Relaxed structures: HfV3P2

Biaxial strain was applied to HfV3P2 in the (110) plane. Positive strain is tensile. The atoms and the rest of the lattice relaxed, so that the only stress is the imposed one.

HfV3P2 (I4mm), relaxed in WC (Quantum ESPRESSO):
{"group": "I4mm", "cell": {"a": 3.529, "c": 13.237}, "sites": [["Hf", "2a", 0, 0, 0.9963], ["P", "2a", 0, 0, 0.1861], ["P", "2a", 0, 0, 0.449], ["V", "2a", 0, 0, 0.6458], ["V", "4b", 0, 0.5, 0.3152]]}

HfV3P2 (I4mm), relaxed in r2SCAN+SOC (our DFT code):
{"group": "I4mm", "cell": {"a": 3.551, "c": 13.268}, "sites": [["Hf", "2a", 0, 0, 0.9962], ["P", "2a", 0, 0, 0.1856], ["P", "2a", 0, 0, 0.4493], ["V", "2a", 0, 0, 0.6462], ["V", "4b", 0, 0.5, 0.3151]]}

HfV3P2 (I4mm), relaxed in MS-B86bl (VASP):
{"group": "I4mm", "cell": {"a": 3.553, "c": 13.276}, "sites": [["Hf", "2a", 0, 0, 0.9963], ["P", "2a", 0, 0, 0.1857], ["P", "2a", 0, 0, 0.4494], ["V", "2a", 0, 0, 0.6456], ["V", "4b", 0, 0.5, 0.3153]]}

HfV3P2 (I4mm), relaxed in HISS (our DFT code):
{"group": "I4mm", "cell": {"a": 3.523, "c": 13.217}, "sites": [["Hf", "2a", 0, 0, 0.9984], ["P", "2a", 0, 0, 0.1861], ["P", "2a", 0, 0, 0.447], ["V", "2a", 0, 0, 0.6453], ["V", "4b", 0, 0.5, 0.3154]]}

HfV3P2 (I4mm), -1.5% biaxial strain in the (110) plane, relaxed in r2SCAN (our DFT code):
{"group": "Fmm2", "cell": {"a": 4.948, "b": 5.059, "c": 13.072}, "sites": [["Hf", "4a", 0, 0, 0.9956], ["P", "4a", 0, 0, 0.1855], ["P", "4a", 0, 0, 0.45], ["V", "4a", 0, 0, 0.6463], ["V", "8b", 0.25, 0.25, 0.3151]]}

HfV3P2 (I4mm), -1.5% biaxial strain in the (110) plane, relaxed in PBEsol (our DFT code):
{"group": "Fmm2", "cell": {"a": 4.904, "b": 5.016, "c": 13.016}, "sites": [["Hf", "4a", 0, 0, 0.9958], ["P", "4a", 0, 0, 0.1859], ["P", "4a", 0, 0, 0.4499], ["V", "4a", 0, 0, 0.6456], ["V", "8b", 0.25, 0.25, 0.3152]]}

HfV3P2 (I4mm), -1.5% biaxial strain in the (110) plane, relaxed in r2SCAN+SOC (our DFT code):
{"group": "Fmm2", "cell": {"a": 4.946, "b": 5.058, "c": 13.069}, "sites": [["Hf", "4a", 0, 0, 0.9955], ["P", "4a", 0, 0, 0.1854], ["P", "4a", 0, 0, 0.4501], ["V", "4a", 0, 0, 0.6462], ["V", "8b", 0.25, 0.25, 0.3152]]}

HfV3P2 (I4mm), -1.5% biaxial strain in the (110) plane, relaxed in MS-B86bl (VASP):
{"group": "Fmm2", "cell": {"a": 4.95, "b": 5.061, "c": 13.077}, "sites": [["Hf", "4a", 0, 0, 0.9956], ["P", "4a", 0, 0, 0.1855], ["P", "4a", 0, 0, 0.45], ["V", "4a", 0, 0, 0.6459], ["V", "8b", 0.25, 0.25, 0.3153]]}

HfV3P2 (I4mm), -1.5% biaxial strain in the (110) plane, relaxed in HISS (our DFT code):
{"group": "Fmm2", "cell": {"a": 4.908, "b": 5.011, "c": 13.017}, "sites": [["Hf", "4a", 0, 0, 0.9976], ["P", "4a", 0, 0, 0.186], ["P", "4a", 0, 0, 0.4479], ["V", "4a", 0, 0, 0.6453], ["V", "8b", 0.25, 0.25, 0.3154]]}

HfV3P2 (I4mm), -1.5% biaxial strain in the (110) plane, relaxed in HSE06 (our DFT code):
{"group": "Fmm2", "cell": {"a": 4.929, "b": 5.036, "c": 13.027}, "sites": [["Hf", "4a", 0, 0, 0.9965], ["P", "4a", 0, 0, 0.186], ["P", "4a", 0, 0, 0.4486], ["V", "4a", 0, 0, 0.6459], ["V", "8b", 0.25, 0.25, 0.3153]]}

HfV3P2 (I4mm), -0.75% biaxial strain in the (110) plane, relaxed in r2SCAN (our DFT code):
{"group": "Fmm2", "cell": {"a": 4.985, "b": 5.041, "c": 13.171}, "sites": [["Hf", "4a", 0, 0, 0.9959], ["P", "4a", 0, 0, 0.1855], ["P", "4a", 0, 0, 0.4497], ["V", "4a", 0, 0, 0.6463], ["V", "8b", 0.25, 0.25, 0.3151]]}

HfV3P2 (I4mm), -0.75% biaxial strain in the (110) plane, relaxed in PBEsol (our DFT code):
{"group": "Fmm2", "cell": {"a": 4.942, "b": 4.997, "c": 13.115}, "sites": [["Hf", "4a", 0, 0, 0.9961], ["P", "4a", 0, 0, 0.186], ["P", "4a", 0, 0, 0.4496], ["V", "4a", 0, 0, 0.6456], ["V", "8b", 0.25, 0.25, 0.3152]]}

HfV3P2 (I4mm), -0.75% biaxial strain in the (110) plane, relaxed in r2SCAN+SOC (our DFT code):
{"group": "Fmm2", "cell": {"a": 4.984, "b": 5.039, "c": 13.169}, "sites": [["Hf", "4a", 0, 0, 0.9959], ["P", "4a", 0, 0, 0.1855], ["P", "4a", 0, 0, 0.4497], ["V", "4a", 0, 0, 0.6462], ["V", "8b", 0.25, 0.25, 0.3152]]}

HfV3P2 (I4mm), -0.75% biaxial strain in the (110) plane, relaxed in MS-B86bl (VASP):
{"group": "Fmm2", "cell": {"a": 4.988, "b": 5.043, "c": 13.177}, "sites": [["Hf", "4a", 0, 0, 0.996], ["P", "4a", 0, 0, 0.1855], ["P", "4a", 0, 0, 0.4497], ["V", "4a", 0, 0, 0.6458], ["V", "8b", 0.25, 0.25, 0.3153]]}

HfV3P2 (I4mm), -0.75% biaxial strain in the (110) plane, relaxed in HISS (our DFT code):
{"group": "Fmm2", "cell": {"a": 4.946, "b": 4.997, "c": 13.116}, "sites": [["Hf", "4a", 0, 0, 0.998], ["P", "4a", 0, 0, 0.1861], ["P", "4a", 0, 0, 0.4475], ["V", "4a", 0, 0, 0.6453], ["V", "8b", 0.25, 0.25, 0.3154]]}

HfV3P2 (I4mm), -0.75% biaxial strain in the (110) plane, relaxed in HSE06 (our DFT code):
{"group": "Fmm2", "cell": {"a": 4.966, "b": 5.019, "c": 13.127}, "sites": [["Hf", "4a", 0, 0, 0.9968], ["P", "4a", 0, 0, 0.186], ["P", "4a", 0, 0, 0.4482], ["V", "4a", 0, 0, 0.6459], ["V", "8b", 0.25, 0.25, 0.3153]]}

HfV3P2 (I4mm), +0.75% biaxial strain in the (110) plane, relaxed in r2SCAN (our DFT code):
{"group": "Fmm2", "cell": {"a": 5.006, "b": 5.061, "c": 13.37}, "sites": [["Hf", "4a", 0, 0, 0.0034], ["P", "4a", 0, 0, 0.5511], ["P", "4a", 0, 0, 0.8143], ["V", "4a", 0, 0, 0.3536], ["V", "8b", 0.25, 0.25, 0.185]]}

HfV3P2 (I4mm), +0.75% biaxial strain in the (110) plane, relaxed in PBEsol (our DFT code):
{"group": "Fmm2", "cell": {"a": 4.962, "b": 5.016, "c": 13.313}, "sites": [["Hf", "4a", 0, 0, 0.0033], ["P", "4a", 0, 0, 0.5513], ["P", "4a", 0, 0, 0.8138], ["V", "4a", 0, 0, 0.3542], ["V", "8b", 0.25, 0.25, 0.1849]]}

HfV3P2 (I4mm), +0.75% biaxial strain in the (110) plane, relaxed in r2SCAN+SOC (our DFT code):
{"group": "Fmm2", "cell": {"a": 5.005, "b": 5.059, "c": 13.368}, "sites": [["Hf", "4a", 0, 0, 0.0034], ["P", "4a", 0, 0, 0.5511], ["P", "4a", 0, 0, 0.8144], ["V", "4a", 0, 0, 0.3537], ["V", "8b", 0.25, 0.25, 0.1849]]}

HfV3P2 (I4mm), +0.75% biaxial strain in the (110) plane, relaxed in MS-B86bl (VASP):
{"group": "Fmm2", "cell": {"a": 5.01, "b": 5.063, "c": 13.376}, "sites": [["Hf", "4a", 0, 0, 0.0033], ["P", "4a", 0, 0, 0.5509], ["P", "4a", 0, 0, 0.8142], ["V", "4a", 0, 0, 0.3548], ["V", "8b", 0.25, 0.25, 0.1846]]}

HfV3P2 (I4mm), +0.75% biaxial strain in the (110) plane, relaxed in HISS (our DFT code):
{"group": "Fmm2", "cell": {"a": 4.97, "b": 5.021, "c": 13.314}, "sites": [["Hf", "4a", 0, 0, 0.0012], ["P", "4a", 0, 0, 0.5534], ["P", "4a", 0, 0, 0.8138], ["V", "4a", 0, 0, 0.3546], ["V", "8b", 0.25, 0.25, 0.1847]]}

HfV3P2 (I4mm), +0.75% biaxial strain in the (110) plane, relaxed in HSE06 (our DFT code):
{"group": "Fmm2", "cell": {"a": 4.989, "b": 5.041, "c": 13.325}, "sites": [["Hf", "4a", 0, 0, 0.0024], ["P", "4a", 0, 0, 0.5527], ["P", "4a", 0, 0, 0.8138], ["V", "4a", 0, 0, 0.3539], ["V", "8b", 0.25, 0.25, 0.1848]]}

HfV3P2 (I4mm), +1.5% biaxial strain in the (110) plane, relaxed in r2SCAN (our DFT code):
{"group": "Fmm2", "cell": {"a": 4.99, "b": 5.098, "c": 13.47}, "sites": [["Hf", "4a", 0, 0, 0.0031], ["P", "4a", 0, 0, 0.5515], ["P", "4a", 0, 0, 0.8142], ["V", "4a", 0, 0, 0.3534], ["V", "8b", 0.25, 0.25, 0.185]]}

HfV3P2 (I4mm), +1.5% biaxial strain in the (110) plane, relaxed in PBEsol (our DFT code):
{"group": "Fmm2", "cell": {"a": 4.945, "b": 5.054, "c": 13.412}, "sites": [["Hf", "4a", 0, 0, 0.0029], ["P", "4a", 0, 0, 0.5517], ["P", "4a", 0, 0, 0.8137], ["V", "4a", 0, 0, 0.354], ["V", "8b", 0.25, 0.25, 0.185]]}

HfV3P2 (I4mm), +1.5% biaxial strain in the (110) plane, relaxed in WC (Quantum ESPRESSO):
{"group": "Fmm2", "cell": {"a": 4.956, "b": 5.066, "c": 13.435}, "sites": [["Hf", "4a", 0, 0, 0.003], ["P", "4a", 0, 0, 0.5519], ["P", "4a", 0, 0, 0.8137], ["V", "4a", 0, 0, 0.3539], ["V", "8b", 0.25, 0.25, 0.185]]}

HfV3P2 (I4mm), +1.5% biaxial strain in the (110) plane, relaxed in r2SCAN+SOC (our DFT code):
{"group": "Fmm2", "cell": {"a": 4.989, "b": 5.097, "c": 13.467}, "sites": [["Hf", "4a", 0, 0, 0.0031], ["P", "4a", 0, 0, 0.5515], ["P", "4a", 0, 0, 0.8143], ["V", "4a", 0, 0, 0.3535], ["V", "8b", 0.25, 0.25, 0.185]]}

HfV3P2 (I4mm), +1.5% biaxial strain in the (110) plane, relaxed in MS-B86bl (VASP):
{"group": "Fmm2", "cell": {"a": 4.994, "b": 5.101, "c": 13.475}, "sites": [["Hf", "4a", 0, 0, 0.0029], ["P", "4a", 0, 0, 0.5512], ["P", "4a", 0, 0, 0.814], ["V", "4a", 0, 0, 0.3552], ["V", "8b", 0.25, 0.25, 0.1845]]}

HfV3P2 (I4mm), +1.5% biaxial strain in the (110) plane, relaxed in HISS (our DFT code):
{"group": "Fmm2", "cell": {"a": 4.958, "b": 5.058, "c": 13.413}, "sites": [["Hf", "4a", 0, 0, 0.0009], ["P", "4a", 0, 0, 0.5538], ["P", "4a", 0, 0, 0.8138], ["V", "4a", 0, 0, 0.3545], ["V", "8b", 0.25, 0.25, 0.1847]]}

HfV3P2 (I4mm), +1.5% biaxial strain in the (110) plane, relaxed in HSE06 (our DFT code):
{"group": "Fmm2", "cell": {"a": 4.974, "b": 5.079, "c": 13.424}, "sites": [["Hf", "4a", 0, 0, 0.002], ["P", "4a", 0, 0, 0.5532], ["P", "4a", 0, 0, 0.8137], ["V", "4a", 0, 0, 0.3536], ["V", "8b", 0.25, 0.25, 0.1849]]}

HfV3P2 (I4mm), +1.5% biaxial strain in the (110) plane, other dimensions held, relaxed in r2SCAN (our DFT code):
{"group": "Fmm2", "cell": {"a": 5.023, "b": 5.098, "c": 13.47}, "sites": [["Hf", "4a", 0, 0, 0.0034], ["P", "4a", 0, 0, 0.5515], ["P", "4a", 0, 0, 0.8143], ["V", "4a", 0, 0, 0.3531], ["V", "8b", 0.25, 0.25, 0.1851]]}

HfV3P2 (I4mm), +1.5% biaxial strain in the (110) plane, other dimensions held, relaxed in PBEsol (our DFT code):
{"group": "Fmm2", "cell": {"a": 4.979, "b": 5.054, "c": 13.412}, "sites": [["Hf", "4a", 0, 0, 0.0032], ["P", "4a", 0, 0, 0.5517], ["P", "4a", 0, 0, 0.8137], ["V", "4a", 0, 0, 0.3537], ["V", "8b", 0.25, 0.25, 0.185]]}

HfV3P2 (I4mm), +1.5% biaxial strain in the (110) plane, other dimensions held, relaxed in r2SCAN+SOC (our DFT code):
{"group": "Fmm2", "cell": {"a": 5.022, "b": 5.097, "c": 13.467}, "sites": [["Hf", "4a", 0, 0, 0.0034], ["P", "4a", 0, 0, 0.5515], ["P", "4a", 0, 0, 0.8143], ["V", "4a", 0, 0, 0.3532], ["V", "8b", 0.25, 0.25, 0.185]]}

HfV3P2 (I4mm), +1.5% biaxial strain in the (110) plane, other dimensions held, relaxed in MS-B86bl (VASP):
{"group": "Fmm2", "cell": {"a": 5.025, "b": 5.101, "c": 13.475}, "sites": [["Hf", "4a", 0, 0, 0.0032], ["P", "4a", 0, 0, 0.5512], ["P", "4a", 0, 0, 0.814], ["V", "4a", 0, 0, 0.355], ["V", "8b", 0.25, 0.25, 0.1845]]}

HfV3P2 (I4mm), +1.5% biaxial strain in the (110) plane, other dimensions held, relaxed in HISS (our DFT code):
{"group": "Fmm2", "cell": {"a": 4.983, "b": 5.058, "c": 13.413}, "sites": [["Hf", "4a", 0, 0, 0.001], ["P", "4a", 0, 0, 0.5538], ["P", "4a", 0, 0, 0.8138], ["V", "4a", 0, 0, 0.3544], ["V", "8b", 0.25, 0.25, 0.1847]]}

HfV3P2 (I4mm), +1.5% biaxial strain in the (110) plane, other dimensions held, relaxed in HSE06 (our DFT code):
{"group": "Fmm2", "cell": {"a": 5.004, "b": 5.079, "c": 13.424}, "sites": [["Hf", "4a", 0, 0, 0.0023], ["P", "4a", 0, 0, 0.5532], ["P", "4a", 0, 0, 0.8137], ["V", "4a", 0, 0, 0.3534], ["V", "8b", 0.25, 0.25, 0.1849]]}
